Relaxed structures from a DFT study of a free-standing (100) film of 6 cation layers cut from monoclinic (P21/c) Hf0.5Zr0.5O2; Hf and Zr in alternate planes, in-plane lattice relaxed, with areas as cut, bare

They can include metastable forms, forms that only their symmetry keeps from distorting, and reference structures, such as a clean host or a free molecule. Many lattices were held, and may come from another functional. Learned potentials proposed many of the starting structures, and made any amorphous part.

A film (6 Hf, 24 O and 6 Zr atoms), relaxed in r2SCAN+rVV10 with the lattice free:
36
Lattice="5.1827 0.0002 0 0.0002 5.2938 0 0 0 28.3" pbc="T T F"
O 0.903 1.306 6.993
O 1.608 3.945 6.981
Zr 2.211 0.249 7.969
Hf 0.343 2.897 8.065
O 3.828 1.569 8.781
O 3.949 4.186 8.777
O 1.332 1.714 9.46
O 1.267 4.343 9.456
Zr 4.92 0.333 10.224
Hf 2.843 2.983 10.224
O 3.418 4.745 11.249
O 4.328 2.109 11.269
O 0.81 0.298 12.006
O 1.748 2.938 11.983
Hf 0.228 2.074 13.027
Zr 2.357 4.722 13.023
O 3.845 0.734 13.881
O 3.932 3.358 13.878
O 1.341 0.861 14.422
O 1.254 3.485 14.418
Hf 2.819 2.145 15.272
Zr 4.948 4.79 15.276
O 4.34 1.28 16.315
O 3.402 3.92 16.294
O 1.737 2.11 17.03
O 0.826 4.767 17.051
Hf 0.252 1.236 18.075
Zr 2.329 3.885 18.075
O 3.924 2.505 18.839
O 3.859 5.17 18.844
O 1.358 0.032 19.523
O 1.238 2.65 19.519
Hf 2.935 1.322 20.235
Zr 4.803 3.969 20.33
O 4.199 0.273 21.319
O 3.495 2.912 21.306
